Relaxed crystal structures

YCuSb2 (P4/nmm), relaxed in r2SCAN:
{"group": "P4/nmm", "origin": 2, "cell": {"a": 4.256, "c": 10.101}, "sites": [["Y", "2c", 0.25, 0.25, 0.2522], ["Cu", "2a", 0.75, 0.25, 0], ["Sb", "2b", 0.75, 0.25, 0.5], ["Sb", "2c", 0.25, 0.25, 0.8426]]}

Li3YSb2 (P-3m1), relaxed in r2SCAN:
{"group": "P-3m1", "cell": {"a": 4.535, "c": 7.189}, "sites": [["Y", "1a", 0, 0, 0], ["Sb", "2d", "1/3", "2/3", 0.2487], ["Li", "2d", "1/3", "2/3", 0.6474], ["Li", "1b", 0, 0, 0.5]]}

Li6YSb3 (Immm), relaxed in r2SCAN:
{"group": "Immm", "cell": {"a": 4.631, "b": 14.875, "c": 6.13}, "sites": [["Y", "2a", 0, 0, 0], ["Sb", "2c", 0.5, 0.5, 0], ["Sb", "4h", 0, 0.3469, 0.5], ["Li", "4g", 0, 0.4027, 0], ["Li", "8l", 0, 0.1877, 0.2549]]}

K2YCuSb2 (P-4m2), relaxed in r2SCAN:
{"group": "P-4m2", "cell": {"a": 4.775, "c": 8.411}, "sites": [["Y", "1a", 0, 0, 0], ["Cu", "1b", 0.5, 0.5, 0], ["Sb", "2g", 0, 0.5, 0.203], ["K", "2g", 0, 0.5, 0.6453]]}

Rb2YCuSb2 (P-4m2), relaxed in r2SCAN:
{"group": "P-4m2", "cell": {"a": 4.85, "c": 8.712}, "sites": [["Y", "1a", 0, 0, 0], ["Cu", "1b", 0.5, 0.5, 0], ["Sb", "2g", 0, 0.5, 0.1916], ["Rb", "2g", 0, 0.5, 0.6442]]}

Cs2YCuSb2 (P-4m2), relaxed in r2SCAN:
{"group": "P-4m2", "cell": {"a": 4.892, "c": 9.195}, "sites": [["Y", "1a", 0, 0, 0], ["Cu", "1b", 0.5, 0.5, 0], ["Sb", "2g", 0, 0.5, 0.1787], ["Cs", "2g", 0, 0.5, 0.6413]]}
